Relaxed structures: amorphous Zr76Si24 oxide

A learned potential made each cell by melting and quenching, and DFT then relaxed it at 0 K.

A cell of the glass, with its volume free (O66Si8Zr25), relaxed in r2SCAN+rVV10:
99
Lattice="10.7393 0 0 0 10.7393 0 0 0 10.7393" pbc="T T T"
O 10.135 6.673 0.007
O 10.353 9.321 0.047
O 4.913 10.029 0.01
O 1.832 5.667 0.067
Zr 3.128 4.273 0.663
O 4.916 5.237 0.668
Si 9.608 8.032 0.741
O 8.01 8.126 0.861
Zr 6.631 9.561 0.894
Zr 3.449 9.054 1.135
O 7.828 0.487 1.34
O 10.422 1.361 1.393
O 3.336 2.145 1.422
O 10.1 4.457 1.427
O 7.802 5.344 1.367
Zr 0.81 6.04 1.769
O 2.078 7.74 1.923
O 5.1 8.085 1.942
Zr 6.109 6.305 2.124
Si 8.721 4.348 2.31
O 10.076 7.574 2.294
O 8.057 2.919 2.441
O 2.327 4.776 2.427
O 0.445 9.991 2.694
Si 0.001 0.765 2.836
O 3.135 10.181 2.826
O 6.268 10.137 2.863
Zr 7.336 1.221 3.227
Zr 3.351 1.376 3.396
O 5.581 4.961 3.405
O 7.308 7.392 3.402
O 1.209 1.599 3.545
O 5.357 1.934 3.618
Zr 1.4 8.597 3.706
O 8.964 5.015 3.77
O 9.422 0.795 3.869
O 0.936 6.468 3.945
Zr 9.168 7.115 4.235
Zr 6.231 8.904 4.499
O 3.104 3.156 4.554
O 10.36 8.655 4.795
Zr 5.377 3.623 4.861
O 0.414 3.799 4.941
Zr 2.057 4.97 4.865
O 7.269 0.107 5.026
O 4.866 7.514 4.989
O 7.369 3.067 5.214
O 2.505 8.794 5.324
O 2.837 0.676 5.395
O 8 8.387 5.544
Zr 9.288 10.19 5.616
Zr 1.124 1.925 5.68
Zr 9.146 4.012 5.747
O 4.151 5.135 5.776
O 4.89 10.004 5.807
O 9.427 6.061 6.004
O 0.278 0.202 6.143
Si 3.254 9.992 6.09
Si 4.962 6.496 6.239
O 6.539 6.117 6.353
O 4.875 2.293 6.487
Zr 6.275 0.821 6.796
O 1.796 5.385 6.808
O 10.141 2.586 6.861
O 8.216 10.682 7.319
Zr 8.115 6.859 7.386
O 2.006 2.542 7.458
O 8.332 4.445 7.67
O 4.457 7.015 7.73
O 2.911 9.873 7.703
O 5.669 4.27 7.929
O 6.709 8.521 7.946
Zr 3.862 3.113 8.047
O 7.162 2.071 8.101
O 9.22 8.498 8.06
O 0.944 7.8 8.339
O 5.438 10.71 8.282
Si 7.101 3.604 8.375
Si 7.971 9.474 8.38
Zr 0.252 2.675 8.728
Zr 1.655 6.033 8.665
Zr 4.693 8.963 8.813
O 0.032 4.753 8.977
O 0.104 0.627 9.135
O 3.53 4.829 9.192
Zr 1.244 9.526 9.201
O 7.726 6.328 9.29
Zr 5.561 5.775 9.517
O 4.055 1.989 9.66
O 7.828 10.148 9.84
O 7.057 4.07 9.941
O 9.346 2.721 9.956
O 2.864 8.429 9.96
Zr 9.019 4.924 10.195
O 5.544 7.618 10.164
O 1.771 2.766 10.293
Zr 9.327 0.757 10.625
O 2.323 0.049 10.727
Si 2.843 1.56 10.686

A cell of the glass, with its volume free (O66Si8Zr25), relaxed in r2SCAN+rVV10:
99
Lattice="10.8954 0 0 0 10.8954 0 0 0 10.8954" pbc="T T T"
O 6.897 0.937 0.089
O 7.916 5.024 0.08
Zr 2.723 0.659 0.572
O 9.698 2.246 0.739
Zr 0.883 5.652 0.718
O 9.672 6.744 0.748
O 0.871 8.003 0.933
O 2.77 5.108 1.01
Si 10.156 8.34 1.007
O 4.538 0.163 1.139
Si 8.206 6.072 1.249
Zr 4.407 3.826 1.345
Si 6.005 0.819 1.396
O 7.208 7.303 1.451
O 3.966 7.972 1.496
O 2.828 2.462 1.615
O 5.199 5.695 1.732
O 5.779 2.346 2.023
O 1.813 10.479 2.129
O 0.499 4.235 2.172
Zr 2.239 8.414 2.462
O 9.632 8.714 2.468
O 6.71 10.715 2.491
Zr 9.707 3.054 2.559
O 8.594 5.198 2.576
Zr 5.644 7.387 2.783
O 1.345 6.655 3.025
Zr 1.95 3.108 3.287
O 0.297 1.91 3.39
O 4.135 3.884 3.409
O 8.014 2.653 3.478
O 5.054 9.211 3.967
Si 6.068 10.458 3.96
Zr 6.147 2.968 4.087
O 7.369 7.53 4.079
Zr 1.221 0.033 4.211
O 4.276 6.848 4.252
O 2.064 9.033 4.346
Zr 9.001 8.98 4.332
O 10.233 10.48 4.341
O 5.399 0.974 4.434
O 2.615 1.543 4.532
O 10.13 4.501 4.62
Zr 8.314 5.775 4.556
O 6.388 4.957 4.697
Zr 0.714 6.086 4.839
O 1.941 4.381 4.878
O 7.366 10.245 4.937
O 9.858 7.243 4.985
Zr 3.86 5.094 5.194
O 4.686 3.223 5.81
Zr 3.916 8.261 5.894
O 7.225 2.733 5.957
O 2.303 6.716 5.992
Zr 4.017 1.301 6.076
O 9.698 1.704 6.342
O 3.473 10.229 6.258
O 0.977 0.124 6.384
Zr 7.637 0.852 6.475
O 8.436 5.097 6.459
Zr 10.062 3.791 6.605
O 4.764 5.646 6.847
O 9.278 10.111 6.82
Si 10.421 0.408 7.029
O 5.703 0.744 7.047
Zr 6.422 4.507 6.987
O 0.279 5.475 6.965
O 5.576 8.374 6.966
O 0.688 2.917 7.816
O 2.965 8.237 7.8
O 2.905 1.363 7.874
O 0.559 8.867 7.978
Zr 2.208 10.102 8.004
Zr 1.291 6.958 8.056
O 7.86 0.904 8.445
O 5.72 3.085 8.394
O 9.121 3.556 8.499
O 7.048 5.603 8.495
Si 5.933 8.568 8.55
Si 2.04 2.552 8.586
O 3.066 3.82 8.607
O 10.572 0.482 8.664
O 7.565 8.567 8.702
O 10.035 7.084 8.848
Zr 9.473 9.083 8.775
O 5.361 10.004 9.091
Zr 6.025 0.953 9.183
Zr 8.818 5.46 9.243
Si 4.496 3.527 9.333
O 5.2 7.5 9.545
Zr 10.318 2.451 9.803
O 2.118 6.523 9.872
O 2.457 10.352 9.944
O 1.514 2.087 10.071
O 4.368 2.232 10.334
O 10.776 4.52 10.281
O 4.844 4.748 10.307
O 9.718 9.333 10.734
Zr 4.033 6.607 10.789

A cell of the glass, with its volume free (O66Si8Zr25), relaxed in r2SCAN+rVV10:
99
Lattice="10.7937 0 0 0 10.7937 0 0 0 10.7937" pbc="T T T"
O 5.763 5.745 0.12
O 2.779 4.948 0.27
O 3.386 7.768 0.27
O 6.625 2.758 0.367
O 0.39 8.352 0.656
Si 8.161 3.114 0.787
Zr 4.577 4.356 0.9
O 5.844 8.758 0.896
Zr 1.642 6.582 1.01
Si 9.584 0.626 1.131
O 10.302 5.841 1.067
O 0.353 1.088 1.263
O 8.046 4.635 1.318
O 2.355 10.055 1.262
O 8.079 7.267 1.356
O 9.253 9.871 1.541
Zr 2.678 1.152 1.687
O 8.625 1.804 1.655
Si 8.881 5.921 1.841
O 4.201 2.63 1.985
O 4.431 0.147 2.128
Zr 4.044 8.91 2.057
Zr 7.288 9.055 2.303
Zr 0.702 9.454 2.4
O 3.926 5.466 2.57
O 2.21 7.963 2.559
O 1.295 5.257 2.725
O 6.926 0.09 2.963
Zr 5.738 1.621 3.05
O 5.658 8.088 3.244
O 6.996 3.158 3.354
O 9.002 5.726 3.438
O 1.82 0.558 3.534
Si 2.705 5.142 3.571
O 10.518 8.123 3.572
O 10.18 0.017 3.762
O 7.878 8.644 4.206
Zr 0.058 6.28 4.419
O 2.975 3.845 4.497
O 4.191 9.51 4.563
Si 0.623 0.686 4.655
O 2.218 6.286 4.682
Zr 7.958 4.131 4.831
O 4.681 1.338 4.859
Zr 6.029 8.454 5.214
O 10.225 4.554 5.281
Zr 9.441 9.316 5.27
O 0.571 2.072 5.438
O 5.899 3.989 5.603
Si 4.266 10.711 5.632
O 0.683 10.173 5.68
Zr 4.073 3.1 6.047
O 7.752 5.839 6.031
O 10.161 7.466 5.982
O 8.316 2.642 6.052
O 5.083 6.933 6.063
O 9.03 0.144 6.365
Zr 3.083 6.553 6.523
O 5.584 10.138 6.479
O 2.436 8.32 6.596
O 3.086 0.217 6.697
O 7.723 8.665 6.763
Zr 0.352 3.589 6.851
Si 8.711 1.505 7.134
O 1.59 5.246 7.144
Zr 6.119 5.329 7.192
O 4.126 4.789 7.322
O 4.89 2.013 7.531
O 2.475 2.844 7.537
Zr 8.821 6.987 7.514
Zr 1.348 9.623 7.518
O 9.748 5.155 7.86
O 9.969 2.164 7.953
O 7.517 1.099 8.218
O 10.418 8.827 8.319
O 6.969 3.97 8.379
O 6.927 6.722 8.395
Zr 6.488 10.007 8.389
O 1.214 0.615 8.501
Zr 3.303 1.129 8.651
O 3.371 6.759 8.673
Zr 2.651 4.674 8.972
O 2.84 9.485 9.038
Zr 6.097 2.453 9.154
O 0.801 3.69 9.22
O 5.246 8.47 9.175
O 5.18 0.425 9.387
Si 3.664 8.154 9.493
O 4.306 3.407 9.746
O 9.022 6.965 9.692
Zr 0.326 1.783 9.829
Zr 10.17 5.143 9.814
O 1.07 6.169 9.812
O 7.732 9.23 9.772
Zr 9.721 8.906 10.169
O 9.615 0.358 10.269
Zr 6.731 7.322 10.348
O 2.357 1.706 10.483
O 9.382 3.22 10.482

A cell of the glass, with its volume free (O66Si8Zr25), relaxed in r2SCAN+rVV10:
99
Lattice="10.8545 0 0 0 10.8545 0 0 0 10.8545" pbc="T T T"
O 7.37 2.4 0.068
Zr 5.629 7.683 0.122
O 7.243 6.432 0.239
Zr 0.472 9.58 0.158
O 10.622 6.046 0.493
Zr 6.639 4.382 0.659
Si 3.528 5.582 0.652
O 3.449 0.782 0.908
O 4.88 9.392 0.894
O 7.498 8.94 0.992
Zr 8.976 6.941 1.099
O 2.197 9.273 1.075
Zr 8.893 2.042 1.295
O 3.266 4.168 1.4
Si 3.563 10.126 1.443
O 8.462 4.835 1.582
O 3.852 6.819 1.692
O 10.155 8.876 1.816
O 6.006 5.208 2.44
O 8.175 0.498 2.525
O 7.235 2.941 2.576
O 10.056 2.788 2.841
Si 2.674 3.965 2.908
O 1.163 4.584 2.914
Zr 7.594 9.362 2.959
O 0.59 10.805 2.965
O 3.667 10.36 3.086
O 8.51 7.268 3.15
Si 10.745 9.401 3.235
O 2.511 2.411 3.26
O 5.874 8.273 3.329
Zr 7.714 4.774 3.539
Zr 4.782 6.407 3.517
Si 10.758 3.953 3.691
O 3.543 4.882 3.897
O 0.748 8.193 3.924
O 9.743 5.234 3.951
Zr 2.131 0.657 4.076
Zr 7.179 1.66 4.176
O 9.452 9.418 4.316
O 6.457 10.572 4.262
O 5.456 2.604 4.786
Zr 9.942 7.137 4.787
O 3.802 7.599 4.823
Zr 4.783 9.456 4.755
O 6.495 6.035 4.862
O 8.171 3.402 4.997
O 0.277 3.447 5.233
O 2.693 9.807 5.207
O 8.681 0.98 5.524
O 0.753 6.122 5.504
O 3.319 1.41 5.637
Zr 2.033 7.861 5.745
O 0.758 0.315 5.849
Si 4.366 2.648 6
Si 6.868 6.867 6.234
O 8.506 7.158 6.222
Zr 9.516 2.708 6.442
O 3.258 3.798 6.364
O 6.013 8.224 6.445
Zr 9.868 10.383 6.38
O 10.802 8.38 6.504
O 4.794 10.402 6.566
Zr 1.514 4.679 6.722
Zr 2.749 0.052 7.119
O 2.77 6.367 7.076
O 5.227 2.346 7.348
O 6.703 5.812 7.441
O 2.554 8.869 7.483
O 8.105 3.463 7.689
O 9.835 1.121 7.774
O 0.088 3.587 7.872
O 9.058 9.466 8.094
O 1.886 1.483 8.204
Si 7.732 4.941 8.326
Zr 5.327 9.519 8.286
O 0.705 6.053 8.392
Zr 9.996 7.605 8.373
O 9.025 5.798 8.778
Zr 2.483 7.295 8.845
O 3.884 10.841 8.931
O 6.717 0.2 8.959
Zr 6.362 2.287 8.983
Zr 0.104 1.777 9.339
O 4.292 7.993 9.404
O 0.861 8.46 9.363
O 6.724 8.478 9.389
O 6.802 4.347 9.479
Zr 3.109 1.641 10.032
Zr 0.377 4.748 10.022
Zr 8.113 9.876 9.977
O 4.827 2.665 10.1
O 1.679 3.178 10.087
O 9.448 8.274 10.278
O 1.207 0.44 10.383
O 2.343 5.887 10.44
O 10.011 3.113 10.576
O 4.949 5.573 10.737
O 9.531 0.358 10.763
